Relaxed structures from a DFT study of these cases:
- MoO2Br2 adsorbed on a full inhibitor layer of butanethiol (bound by BuSH → C4H9S* + ½ H2; 5.6 per nm²) on bare TiN(100)
- the reaction MoO2Br2 → MoO2Br* + Br* at a full inhibitor layer of butanethiol (bound by BuSH → C4H9S* + ½ H2; 5.6 per nm²) on bare TiN(100)
- the reaction [C4H9S]* + MoO2Br2 → Br* + [C4H9S]MoO2Br at a full inhibitor layer of butanethiol (bound by BuSH → C4H9S* + ½ H2; 5.6 per nm²) on bare TiN(100)
- MoO2Br2 adsorbed on a full inhibitor layer of butanethiol (bound by BuSH → C4H9S* + ½ H2; 5.6 per nm²), less one molecule per cell, on bare TiN(100)
- the reaction [C4H9S]* + MoO2Br2 → Br* + [C4H9S]MoO2Br* at a full inhibitor layer of butanethiol (bound by BuSH → C4H9S* + ½ H2; 5.6 per nm²), less one molecule per cell, on bare TiN(100)
- the reaction MoO2Br2 → MoO2Br* + Br* at a full inhibitor layer of butanethiol (bound by BuSH → C4H9S* + ½ H2; 5.6 per nm²), less one molecule per cell, on bare TiN(100)

They can include metastable forms and reference structures, such as a clean host or a free molecule. Learned potentials proposed many of the starting structures, and made any amorphous part.

A slab (Br2C40H90MoN80O2S10Ti80), relaxed in r2SCAN+rVV10 with the first 80 atoms held:
305
Lattice="13.3585 0 0 0 13.3585 0 0 0 32.5" pbc="T T F"
N 0 0 6
N 6.679 0 6
Ti 4.676 0.668 6
Ti 11.355 0.668 6
N 2.672 1.336 6
N 9.351 1.336 6
Ti 0.668 2.004 6
Ti 7.347 2.004 6
N 5.343 2.672 6
N 12.023 2.672 6
Ti 3.34 3.34 6
Ti 10.019 3.34 6
N 1.336 4.008 6
N 8.015 4.008 6
Ti 6.011 4.676 6
Ti 12.691 4.676 6
N 4.008 5.343 6
N 10.687 5.343 6
Ti 2.004 6.011 6
Ti 8.683 6.011 6
N 0 6.679 6
N 6.679 6.679 6
Ti 4.676 7.347 6
Ti 11.355 7.347 6
N 2.672 8.015 6
N 9.351 8.015 6
Ti 0.668 8.683 6
Ti 7.347 8.683 6
N 5.343 9.351 6
N 12.023 9.351 6
Ti 3.34 10.019 6
Ti 10.019 10.019 6
N 1.336 10.687 6
N 8.015 10.687 6
Ti 6.011 11.355 6
Ti 12.691 11.355 6
N 4.008 12.023 6
N 10.687 12.023 6
Ti 2.004 12.691 6
Ti 8.683 12.691 6
Ti 0 0 8.112
Ti 6.679 0 8.112
N 4.676 0.668 8.112
N 11.355 0.668 8.112
Ti 2.672 1.336 8.112
Ti 9.351 1.336 8.112
N 0.668 2.004 8.112
N 7.347 2.004 8.112
Ti 5.343 2.672 8.112
Ti 12.023 2.672 8.112
N 3.34 3.34 8.112
N 10.019 3.34 8.112
Ti 1.336 4.008 8.112
Ti 8.015 4.008 8.112
N 6.011 4.676 8.112
N 12.691 4.676 8.112
Ti 4.008 5.343 8.112
Ti 10.687 5.343 8.112
N 2.004 6.011 8.112
N 8.683 6.011 8.112
Ti 0 6.679 8.112
Ti 6.679 6.679 8.112
N 4.676 7.347 8.112
N 11.355 7.347 8.112
Ti 2.672 8.015 8.112
Ti 9.351 8.015 8.112
N 0.668 8.683 8.112
N 7.347 8.683 8.112
Ti 5.343 9.351 8.112
Ti 12.023 9.351 8.112
N 3.34 10.019 8.112
N 10.019 10.019 8.112
Ti 1.336 10.687 8.112
Ti 8.015 10.687 8.112
N 6.011 11.355 8.112
N 12.691 11.355 8.112
Ti 4.008 12.023 8.112
Ti 10.687 12.023 8.112
N 2.004 12.691 8.112
N 8.683 12.691 8.112
Ti 4.662 0.661 10.237
Ti 11.367 0.674 10.224
Ti 0.654 1.996 10.237
Ti 7.36 2.01 10.223
Ti 3.352 3.346 10.224
Ti 10.006 3.332 10.236
Ti 5.997 4.668 10.236
Ti 12.703 4.681 10.224
Ti 1.99 6.004 10.237
Ti 8.695 6.017 10.224
Ti 11.341 7.34 10.236
Ti 4.688 7.353 10.224
Ti 0.68 8.689 10.224
Ti 7.333 8.676 10.237
Ti 3.326 10.011 10.237
Ti 10.031 10.025 10.224
Ti 12.677 11.347 10.237
Ti 6.024 11.36 10.224
Ti 2.016 12.696 10.224
Ti 8.67 12.683 10.236
N 6.673 0.008 10.266
N 2.665 1.344 10.266
N 9.355 1.326 10.268
N 5.347 2.661 10.268
N 12.016 2.68 10.266
N 1.34 3.997 10.269
N 8.009 4.016 10.266
N 10.691 5.333 10.269
N 4.001 5.352 10.266
N 6.683 6.669 10.269
N 13.352 6.688 10.266
N 2.676 8.005 10.269
N 9.345 8.024 10.266
N 12.027 9.341 10.269
N 5.337 9.359 10.266
N 1.33 10.695 10.266
N 8.019 10.676 10.269
N 4.011 12.012 10.269
N 10.681 12.031 10.266
N 0.004 13.348 10.269
N 4.606 0.635 12.292
N 11.415 0.698 12.256
N 0.599 1.971 12.292
N 7.408 2.035 12.253
N 9.95 3.307 12.292
N 3.4 3.37 12.256
N 5.942 4.643 12.292
N 12.751 4.706 12.256
N 1.935 5.979 12.292
N 8.743 6.042 12.255
N 11.286 7.315 12.292
N 4.735 7.377 12.257
N 0.728 8.713 12.256
N 7.278 8.65 12.293
N 3.271 9.986 12.292
N 10.079 10.049 12.254
N 12.622 11.322 12.292
N 6.071 11.385 12.255
N 2.064 12.721 12.256
N 8.614 12.658 12.292
Ti 6.672 0.022 12.374
Ti 9.366 1.314 12.372
Ti 2.664 1.359 12.376
Ti 5.358 2.65 12.371
Ti 12.015 2.694 12.375
Ti 1.351 3.986 12.373
Ti 8.008 4.03 12.375
Ti 10.701 5.322 12.372
Ti 4 5.366 12.377
Ti 6.694 6.657 12.372
Ti 13.351 6.701 12.376
Ti 2.687 7.992 12.373
Ti 9.344 8.038 12.375
Ti 12.038 9.329 12.372
Ti 5.336 9.373 12.376
Ti 1.329 10.709 12.376
Ti 8.03 10.665 12.371
Ti 4.023 12.001 12.372
Ti 10.679 12.045 12.375
Ti 0.015 13.336 12.372
S 10.272 0.081 14.509
S 6.267 1.417 14.502
S 2.253 2.753 14.507
S 11.605 4.089 14.507
S 7.602 5.421 14.506
S 3.592 6.756 14.511
S 12.944 8.094 14.508
S 8.94 9.433 14.506
S 4.929 10.764 14.508
S 0.922 12.101 14.508
H 4.086 0.602 15.142
H 0.072 1.937 15.151
H 9.425 3.273 15.156
H 5.423 4.608 15.162
H 1.415 5.937 15.166
H 10.766 7.276 15.158
H 6.762 8.619 15.161
H 2.75 9.949 15.159
H 12.102 11.284 15.16
H 8.093 12.624 15.16
C 5.038 0.749 15.664
C 1.025 2.084 15.672
C 10.38 3.421 15.675
C 6.379 4.753 15.677
C 2.37 6.085 15.683
C 11.721 7.424 15.676
C 7.718 8.766 15.677
C 3.705 10.094 15.677
C 13.057 11.43 15.677
C 9.047 12.772 15.678
H 1.384 1.097 15.972
H 10.74 2.435 15.977
H 6.738 3.767 15.979
H 2.731 5.1 15.984
H 12.082 6.438 15.978
H 8.077 7.78 15.979
H 4.063 9.107 15.977
H 0.059 10.444 15.977
H 9.406 11.787 15.982
H 5.396 13.121 15.967
H 8.459 1.287 16.547
H 4.447 2.619 16.539
H 9.787 5.29 16.548
H 5.801 6.629 16.544
H 7.133 10.638 16.549
H 0.429 3.95 16.551
H 1.784 7.956 16.555
H 11.129 9.293 16.551
H 3.12 11.966 16.55
H 12.469 13.3 16.552
C 8.88 0.332 16.879
C 4.868 1.663 16.867
C 0.855 2.996 16.877
C 10.213 4.337 16.877
C 6.221 5.674 16.877
C 2.205 7.002 16.886
C 11.555 8.34 16.879
C 7.555 9.684 16.879
C 3.542 11.011 16.88
C 12.894 12.346 16.88
H 9.868 0.551 17.301
H 5.854 1.881 17.293
H 1.841 3.219 17.301
H 11.202 4.559 17.296
H 7.213 5.893 17.291
H 3.194 7.22 17.307
H 12.544 8.561 17.297
H 8.544 9.902 17.298
H 4.532 11.229 17.298
H 0.524 12.567 17.298
H 2.993 0.836 17.522
H 12.35 2.143 17.533
H 8.348 3.5 17.547
H 5.685 8.856 17.545
H 1.673 10.183 17.549
H 7.008 12.864 17.543
H 4.349 4.862 17.564
H 0.338 6.165 17.551
H 9.69 7.503 17.552
H 11.028 11.511 17.551
C 3.985 1.044 17.942
C 13.335 2.375 17.957
C 9.338 3.721 17.963
C 5.344 5.078 17.972
C 1.325 6.392 17.972
C 10.682 7.724 17.966
C 6.676 9.071 17.963
C 2.664 10.4 17.965
C 12.018 11.732 17.967
C 7.998 13.081 17.963
H 4.4 0.073 18.229
H 0.408 1.415 18.259
H 9.762 2.756 18.26
H 5.759 4.112 18.282
H 1.749 5.434 18.289
H 11.106 6.759 18.262
H 7.094 8.103 18.258
H 3.082 9.432 18.262
H 12.442 10.767 18.264
H 8.416 12.115 18.263
H 11.442 0.232 18.938
H 7.425 1.585 18.93
H 3.418 2.894 18.942
H 12.728 4.225 18.926
H 8.765 5.58 18.935
H 4.811 6.964 18.91
H 0.743 8.262 18.922
H 10.11 9.582 18.94
H 6.107 10.929 18.94
H 2.095 12.26 18.939
C 7.852 0.613 19.19
C 3.848 1.917 19.181
C 13.177 3.262 19.184
C 9.192 4.607 19.193
C 5.215 5.987 19.187
C 1.171 7.292 19.191
C 10.54 8.61 19.196
C 6.534 9.955 19.194
C 2.524 11.288 19.194
C 11.875 12.62 19.195
H 4.823 2.093 19.642
H 0.787 3.468 19.645
H 8.823 0.796 19.658
H 10.163 4.789 19.662
H 6.188 6.154 19.656
H 2.139 7.473 19.664
H 11.513 8.794 19.659
H 7.506 10.136 19.661
H 3.496 11.471 19.659
H 12.846 12.81 19.66
H 7.203 0.153 19.938
H 3.206 1.445 19.928
H 12.546 2.786 19.938
H 8.542 4.145 19.939
H 4.549 5.553 19.934
H 0.525 6.83 19.94
H 9.897 8.146 19.946
H 5.887 9.491 19.941
H 1.879 10.825 19.945
H 11.232 12.156 19.946
O 2.407 4.838 20.989
O 1.916 2.355 22.058
Mo 2.696 3.827 22.31
Br 5.072 3.49 22.54
Br 1.856 4.855 24.32

A slab (Br2C40H90MoN80O2S10Ti80), relaxed in r2SCAN+rVV10 with the first 80 atoms held:
305
Lattice="13.3585 0 0 0 13.3585 0 0 0 32.5" pbc="T T F"
N 0 0 6
N 6.679 0 6
Ti 4.676 0.668 6
Ti 11.355 0.668 6
N 2.672 1.336 6
N 9.351 1.336 6
Ti 0.668 2.004 6
Ti 7.347 2.004 6
N 5.343 2.672 6
N 12.023 2.672 6
Ti 3.34 3.34 6
Ti 10.019 3.34 6
N 1.336 4.008 6
N 8.015 4.008 6
Ti 6.011 4.676 6
Ti 12.691 4.676 6
N 4.008 5.343 6
N 10.687 5.343 6
Ti 2.004 6.011 6
Ti 8.683 6.011 6
N 0 6.679 6
N 6.679 6.679 6
Ti 4.676 7.347 6
Ti 11.355 7.347 6
N 2.672 8.015 6
N 9.351 8.015 6
Ti 0.668 8.683 6
Ti 7.347 8.683 6
N 5.343 9.351 6
N 12.023 9.351 6
Ti 3.34 10.019 6
Ti 10.019 10.019 6
N 1.336 10.687 6
N 8.015 10.687 6
Ti 6.011 11.355 6
Ti 12.691 11.355 6
N 4.008 12.023 6
N 10.687 12.023 6
Ti 2.004 12.691 6
Ti 8.683 12.691 6
Ti 0 0 8.112
Ti 6.679 0 8.112
N 4.676 0.668 8.112
N 11.355 0.668 8.112
Ti 2.672 1.336 8.112
Ti 9.351 1.336 8.112
N 0.668 2.004 8.112
N 7.347 2.004 8.112
Ti 5.343 2.672 8.112
Ti 12.023 2.672 8.112
N 3.34 3.34 8.112
N 10.019 3.34 8.112
Ti 1.336 4.008 8.112
Ti 8.015 4.008 8.112
N 6.011 4.676 8.112
N 12.691 4.676 8.112
Ti 4.008 5.343 8.112
Ti 10.687 5.343 8.112
N 2.004 6.011 8.112
N 8.683 6.011 8.112
Ti 0 6.679 8.112
Ti 6.679 6.679 8.112
N 4.676 7.347 8.112
N 11.355 7.347 8.112
Ti 2.672 8.015 8.112
Ti 9.351 8.015 8.112
N 0.668 8.683 8.112
N 7.347 8.683 8.112
Ti 5.343 9.351 8.112
Ti 12.023 9.351 8.112
N 3.34 10.019 8.112
N 10.019 10.019 8.112
Ti 1.336 10.687 8.112
Ti 8.015 10.687 8.112
N 6.011 11.355 8.112
N 12.691 11.355 8.112
Ti 4.008 12.023 8.112
Ti 10.687 12.023 8.112
N 2.004 12.691 8.112
N 8.683 12.691 8.112
Ti 4.663 0.661 10.237
Ti 11.365 0.673 10.226
Ti 0.655 1.997 10.237
Ti 7.357 2.009 10.226
Ti 3.35 3.345 10.226
Ti 10.006 3.333 10.236
Ti 5.998 4.669 10.236
Ti 12.702 4.681 10.226
Ti 1.991 6.005 10.237
Ti 8.694 6.017 10.225
Ti 11.342 7.341 10.237
Ti 4.686 7.353 10.226
Ti 0.679 8.688 10.227
Ti 7.334 8.677 10.237
Ti 3.327 10.012 10.237
Ti 10.03 10.024 10.226
Ti 12.678 11.348 10.237
Ti 6.022 11.36 10.226
Ti 2.015 12.696 10.226
Ti 8.67 12.684 10.237
N 6.673 0.008 10.268
N 2.665 1.343 10.267
N 9.354 1.326 10.269
N 5.346 2.662 10.269
N 12.016 2.679 10.267
N 1.339 3.998 10.269
N 8.009 4.015 10.267
N 10.69 5.334 10.269
N 4.001 5.351 10.267
N 6.682 6.67 10.269
N 13.353 6.687 10.268
N 2.675 8.006 10.27
N 9.345 8.023 10.267
N 12.026 9.342 10.27
N 5.337 9.359 10.267
N 1.33 10.694 10.268
N 8.018 10.678 10.27
N 4.011 12.013 10.27
N 10.681 12.03 10.267
N 0.003 13.349 10.27
N 4.607 0.636 12.294
N 11.413 0.698 12.258
N 0.599 1.971 12.292
N 7.405 2.033 12.259
N 9.949 3.307 12.291
N 3.398 3.37 12.259
N 5.943 4.643 12.292
N 12.749 4.705 12.259
N 1.936 5.979 12.294
N 8.742 6.042 12.257
N 11.286 7.315 12.293
N 4.734 7.378 12.257
N 0.726 8.712 12.26
N 7.28 8.651 12.294
N 3.272 9.987 12.295
N 10.078 10.049 12.257
N 12.622 11.322 12.294
N 6.07 11.385 12.258
N 2.062 12.72 12.259
N 8.615 12.659 12.294
Ti 6.67 0.023 12.379
Ti 9.364 1.313 12.373
Ti 2.662 1.358 12.379
Ti 5.357 2.649 12.374
Ti 12.013 2.694 12.377
Ti 1.349 3.985 12.373
Ti 8.006 4.03 12.377
Ti 10.7 5.322 12.373
Ti 3.999 5.365 12.378
Ti 6.693 6.658 12.373
Ti 13.35 6.701 12.38
Ti 2.686 7.992 12.374
Ti 9.342 8.038 12.378
Ti 12.037 9.328 12.374
Ti 5.335 9.374 12.379
Ti 1.327 10.709 12.38
Ti 8.029 10.665 12.373
Ti 4.021 12 12.374
Ti 10.678 12.045 12.379
Ti 0.013 13.335 12.373
S 10.28 0.08 14.516
S 6.267 1.422 14.519
S 2.256 2.753 14.514
S 11.601 4.091 14.511
S 7.605 5.43 14.51
S 3.607 6.756 14.513
S 12.949 8.091 14.518
S 8.951 9.434 14.514
S 4.941 10.771 14.517
S 0.929 12.098 14.517
H 0.073 1.93 15.146
H 9.413 3.284 15.15
H 4.085 0.613 15.177
H 5.426 4.623 15.177
H 1.431 5.941 15.177
H 10.766 7.285 15.18
H 6.777 8.619 15.186
H 2.764 9.96 15.183
H 12.11 11.278 15.176
H 8.1 12.625 15.174
C 5.041 0.762 15.692
C 1.022 2.083 15.672
C 10.367 3.424 15.671
C 6.386 4.766 15.686
C 2.39 6.084 15.688
C 11.726 7.421 15.691
C 7.737 8.765 15.694
C 3.723 10.104 15.694
C 13.067 11.425 15.689
C 9.058 12.771 15.688
H 1.383 1.099 15.98
H 10.721 2.435 15.97
H 6.744 3.778 15.985
H 2.749 5.096 15.985
H 12.082 6.429 15.98
H 8.1 7.779 15.992
H 4.084 9.117 15.992
H 0.071 10.438 15.987
H 9.418 11.785 15.989
H 5.4 13.135 15.999
H 0.428 3.958 16.534
H 8.478 1.285 16.562
H 4.464 2.641 16.555
H 9.778 5.292 16.551
H 5.819 6.641 16.561
H 1.834 7.964 16.559
H 11.147 9.283 16.588
H 7.166 10.639 16.572
H 3.148 11.976 16.573
H 12.484 13.294 16.567
C 8.897 0.329 16.892
C 4.877 1.685 16.891
C 0.837 3 16.872
C 10.203 4.337 16.876
C 6.237 5.684 16.889
C 2.233 7 16.891
C 11.577 8.327 16.904
C 7.582 9.681 16.899
C 3.567 11.019 16.899
C 12.906 12.339 16.894
H 9.886 0.544 17.313
H 5.865 1.898 17.317
H 1.817 3.213 17.317
H 11.192 4.557 17.295
H 7.231 5.898 17.3
H 3.222 7.198 17.324
H 12.571 8.546 17.311
H 8.573 9.891 17.319
H 4.558 11.233 17.318
H 0.537 12.556 17.314
H 2.998 0.868 17.546
H 12.308 2.171 17.485
H 8.337 3.502 17.549
H 0.34 6.202 17.522
H 4.366 4.875 17.576
H 9.72 7.484 17.591
H 5.706 8.863 17.561
H 1.695 10.195 17.562
H 11.035 11.509 17.559
H 7.023 12.865 17.554
C 13.286 2.388 17.931
C 3.985 1.084 17.972
C 9.33 3.718 17.962
C 5.363 5.081 17.983
C 1.324 6.407 17.961
C 10.716 7.702 17.997
C 6.698 9.07 17.981
C 2.687 10.405 17.982
C 12.026 11.725 17.978
C 8.013 13.077 17.974
H 0.338 1.422 18.241
H 4.397 0.117 18.282
H 9.753 2.75 18.252
H 5.775 4.11 18.277
H 1.72 5.437 18.281
H 11.144 6.734 18.282
H 7.11 8.099 18.274
H 3.102 9.434 18.274
H 12.445 10.757 18.275
H 8.429 12.108 18.272
H 7.447 1.579 18.947
H 3.415 2.955 18.925
H 12.702 4.255 18.888
H 8.768 5.573 18.949
H 0.816 8.308 18.894
H 11.458 0.225 18.953
H 4.825 6.949 18.958
H 10.162 9.554 18.991
H 6.14 10.928 18.962
H 2.12 12.259 18.966
C 7.871 0.605 19.204
C 3.834 1.981 19.194
C 13.113 3.277 19.154
C 9.197 4.598 19.197
C 5.245 5.972 19.212
C 1.166 7.311 19.174
C 10.587 8.577 19.236
C 6.559 9.951 19.215
C 2.548 11.285 19.217
C 11.884 12.61 19.209
H 0.715 3.452 19.645
H 8.842 0.784 19.674
H 4.802 2.161 19.671
H 10.175 4.777 19.652
H 6.224 6.144 19.667
H 2.113 7.432 19.708
H 11.562 8.746 19.702
H 7.531 10.123 19.685
H 3.521 11.465 19.682
H 12.856 12.791 19.676
H 3.175 1.529 19.939
H 12.443 2.823 19.889
H 0.436 6.895 19.872
H 7.221 0.143 19.951
H 8.558 4.132 19.951
H 4.6 5.52 19.968
H 9.943 8.109 19.985
H 5.906 9.489 19.959
H 1.905 10.817 19.966
H 11.237 12.147 19.957
Br 2.29 4.846 21.863
Br 11.84 5.871 21.957
O 1.095 7.934 22.559
Mo 0.672 6.334 22.861
O 0.652 6.087 24.523

A slab (Br2C40H90MoN80O2S10Ti80), relaxed in r2SCAN+rVV10 with the first 80 atoms held:
305
Lattice="13.3585 0 0 0 13.3585 0 0 0 32.5" pbc="T T F"
N 0 0 6
N 6.679 0 6
Ti 4.676 0.668 6
Ti 11.355 0.668 6
N 2.672 1.336 6
N 9.351 1.336 6
Ti 0.668 2.004 6
Ti 7.347 2.004 6
N 5.343 2.672 6
N 12.023 2.672 6
Ti 3.34 3.34 6
Ti 10.019 3.34 6
N 1.336 4.008 6
N 8.015 4.008 6
Ti 6.011 4.676 6
Ti 12.691 4.676 6
N 4.008 5.343 6
N 10.687 5.343 6
Ti 2.004 6.011 6
Ti 8.683 6.011 6
N 0 6.679 6
N 6.679 6.679 6
Ti 4.676 7.347 6
Ti 11.355 7.347 6
N 2.672 8.015 6
N 9.351 8.015 6
Ti 0.668 8.683 6
Ti 7.347 8.683 6
N 5.343 9.351 6
N 12.023 9.351 6
Ti 3.34 10.019 6
Ti 10.019 10.019 6
N 1.336 10.687 6
N 8.015 10.687 6
Ti 6.011 11.355 6
Ti 12.691 11.355 6
N 4.008 12.023 6
N 10.687 12.023 6
Ti 2.004 12.691 6
Ti 8.683 12.691 6
Ti 0 0 8.112
Ti 6.679 0 8.112
N 4.676 0.668 8.112
N 11.355 0.668 8.112
Ti 2.672 1.336 8.112
Ti 9.351 1.336 8.112
N 0.668 2.004 8.112
N 7.347 2.004 8.112
Ti 5.343 2.672 8.112
Ti 12.023 2.672 8.112
N 3.34 3.34 8.112
N 10.019 3.34 8.112
Ti 1.336 4.008 8.112
Ti 8.015 4.008 8.112
N 6.011 4.676 8.112
N 12.691 4.676 8.112
Ti 4.008 5.343 8.112
Ti 10.687 5.343 8.112
N 2.004 6.011 8.112
N 8.683 6.011 8.112
Ti 0 6.679 8.112
Ti 6.679 6.679 8.112
N 4.676 7.347 8.112
N 11.355 7.347 8.112
Ti 2.672 8.015 8.112
Ti 9.351 8.015 8.112
N 0.668 8.683 8.112
N 7.347 8.683 8.112
Ti 5.343 9.351 8.112
Ti 12.023 9.351 8.112
N 3.34 10.019 8.112
N 10.019 10.019 8.112
Ti 1.336 10.687 8.112
Ti 8.015 10.687 8.112
N 6.011 11.355 8.112
N 12.691 11.355 8.112
Ti 4.008 12.023 8.112
Ti 10.687 12.023 8.112
N 2.004 12.691 8.112
N 8.683 12.691 8.112
Ti 11.367 0.655 10.23
Ti 3.349 3.345 10.225
Ti 10.035 3.35 10.248
Ti 5.997 4.659 10.219
Ti 2 5.986 10.227
Ti 8.702 5.985 10.214
N 6.681 6.675 10.234
N 13.356 6.678 10.249
Ti 4.651 7.33 10.211
Ti 11.348 7.308 10.218
N 2.67 8.008 10.244
Ti 0.687 8.675 10.219
Ti 7.334 8.7 10.21
N 12.02 9.342 10.23
Ti 3.336 10.023 10.217
Ti 10.014 10.045 10.212
Ti 6.026 11.389 10.232
Ti 12.683 11.368 10.21
N 10.681 12.028 10.244
Ti 2.023 12.693 10.223
Ti 8.674 12.679 10.231
N 6.682 0.017 10.265
Ti 4.672 0.673 10.252
N 2.677 1.335 10.26
N 9.352 1.338 10.268
Ti 0.68 1.994 10.252
Ti 7.339 2.022 10.251
N 5.341 2.67 10.298
N 12.03 2.66 10.269
N 1.333 3.993 10.253
N 8.02 4.002 10.26
Ti 12.689 4.668 10.27
N 4.005 5.342 10.258
N 10.693 5.332 10.28
N 9.345 8.019 10.252
N 5.333 9.361 10.256
N 1.331 10.685 10.251
N 8.013 10.683 10.265
N 4.017 12.021 10.29
N 0.012 13.354 10.276
N 6.025 4.702 12.227
N 1.993 5.989 12.223
Ti 6.68 6.677 12.216
N 7.255 8.657 12.228
Ti 12.015 9.373 12.205
N 12.633 11.327 12.25
N 2.041 12.684 12.244
N 11.372 0.644 12.276
N 4.687 0.665 12.309
Ti 9.353 1.311 12.281
N 7.37 2.042 12.328
N 3.318 3.343 12.269
N 10.026 3.311 12.331
N 12.705 4.664 12.339
N 8.69 6.039 12.322
N 4.72 7.353 12.269
N 11.333 7.36 12.312
Ti 2.674 8.01 12.32
Ti 9.339 8.028 12.342
N 0.674 8.716 12.311
N 3.271 9.987 12.274
N 10.059 10.047 12.272
N 6.075 11.395 12.255
N 8.671 12.667 12.295
Ti 0.015 13.286 12.34
N 0.691 1.962 12.362
Ti 12.027 2.648 12.447
Ti 5.317 2.731 12.429
Ti 1.432 3.982 12.414
Ti 13.329 6.705 12.414
Ti 5.33 9.369 12.356
Ti 8.031 10.649 12.359
Ti 1.335 10.661 12.393
Ti 4.022 11.991 12.422
Ti 6.684 0.016 12.514
Ti 2.679 1.297 12.536
Ti 8.031 3.999 12.529
Ti 10.628 5.359 12.464
Ti 10.665 12.034 12.492
Ti 4.013 5.406 12.681
O 1.207 4.214 14.266
O 11.102 5.213 14.322
S 8.764 9.174 14.473
S 5.01 10.703 14.491
S 4.981 4.329 14.566
S 1.067 11.714 14.568
Mo 12.84 4.748 14.657
Br 3.12 7.022 14.694
S 6.936 0.739 14.779
S 3.245 1.133 14.812
S 8.208 4.661 14.8
S 13.289 7.167 14.823
H 10.9 7.325 14.788
H 11.689 8.904 14.786
S 10.677 12.727 14.772
S 12.195 2.391 14.877
H 6.518 8.355 14.88
C 11.684 7.912 15.257
H 2.909 9.843 15.288
C 7.469 8.319 15.428
H 12.389 10.739 15.402
H 7.763 7.27 15.523
H 8.661 11.718 15.589
H 1.016 1.454 15.721
C 3.902 9.967 15.725
H 10.065 1.808 15.792
H 2.91 4.233 15.815
C 0.051 10.812 15.788
H 4.299 8.971 15.918
H 0.462 9.802 15.894
H 5.171 12.971 15.918
C 9.668 11.823 15.996
C 1.957 1.069 16.112
C 10.867 2.467 16.131
C 3.967 4.149 16.067
H 10.076 10.815 16.096
H 6.653 3.438 16.15
H 10.5 3.494 16.155
C 6.194 13.216 16.196
H 1.827 0 16.276
H 8.255 2.747 16.265
C 7.708 3.689 16.255
H 4.157 3.126 16.389
H 6.733 12.279 16.354
H 6.919 9.995 16.642
H 4.148 6.153 16.848
H 9.489 7.164 16.789
C 11.442 8.048 16.756
C 7.339 8.993 16.788
H 11.056 9.054 16.946
H 3.337 11.704 16.87
C 3.832 10.738 17.029
H 12.981 12.553 16.954
H 10.779 6.032 17.108
C 0.063 11.562 17.115
H 9.185 0.154 17.224
H 5.709 1.675 17.222
Br 13.272 4.871 17.158
C 4.384 5.133 17.154
H 8.342 9.137 17.203
H 5.467 5.1 17.284
C 10.44 7.049 17.314
H 12.385 7.97 17.303
C 9.644 12.526 17.34
C 6.21 0.727 17.443
H 11.656 0.958 17.431
C 2.321 1.749 17.425
H 2.103 2.816 17.363
H 7.526 5.492 17.401
H 5.49 8.069 17.416
H 4.844 10.96 17.38
H 1.1 11.735 17.416
C 11.46 2.032 17.463
C 7.967 4.497 17.517
H 3.392 1.648 17.629
H 12.423 2.523 17.591
H 9.04 4.667 17.63
H 7.24 0.984 17.71
H 10.667 12.694 17.684
C 6.503 8.222 17.8
H 2.081 9.709 17.751
H 6.927 7.222 17.929
H 11.657 10.679 17.972
C 3.099 9.926 18.094
H 7.879 11.53 18.071
H 3.59 8.952 18.194
H 0.485 1.074 18.326
H 2.61 4.854 18.337
C 12.699 10.85 18.251
H 13.138 9.858 18.404
C 8.901 11.727 18.405
H 4.493 13.168 18.354
C 3.695 4.845 18.484
H 9.374 10.743 18.512
C 5.52 0.063 18.633
C 1.542 1.147 18.592
H 9.622 1.87 18.579
C 10.579 2.394 18.648
H 10.355 3.463 18.594
H 6.316 3.75 18.676
H 1.882 0.119 18.754
H 7.772 2.808 18.836
H 3.95 3.834 18.82
C 7.403 3.834 18.769
C 10.252 7.249 18.81
H 6.014 12.471 18.864
H 9.967 8.282 19.034
H 6.08 9.944 19.051
H 9.476 6.597 19.212
C 6.462 8.924 19.15
H 3.765 6.864 19.263
H 11.181 7.04 19.348
C 3.064 10.617 19.45
H 2.6 11.603 19.379
H 12.326 12.637 19.413
C 4.076 5.857 19.554
H 7.464 8.99 19.583
C 12.746 11.639 19.552
H 8.428 0.063 19.671
H 5.013 1.898 19.669
H 1.325 2.971 19.736
H 5.158 5.877 19.71
H 4.073 10.763 19.841
C 8.877 12.429 19.754
C 5.505 0.944 19.874
C 1.69 1.95 19.876
H 5.822 8.397 19.86
H 0.411 11.765 19.907
C 11.241 2.103 19.987
H 7.436 5.621 20.006
H 11.493 1.047 20.091
H 12.166 2.675 20.089
C 7.755 4.576 20.05
H 9.887 12.559 20.148
H 6.516 1.168 20.22
H 2.735 2.013 20.187
H 8.834 4.57 20.224
H 2.501 10.035 20.182
H 12.177 11.14 20.34
H 3.604 5.625 20.511
H 8.3 11.863 20.489
H 4.97 0.462 20.696
H 1.124 1.499 20.694
H 10.585 2.369 20.82
H 7.274 4.12 20.918
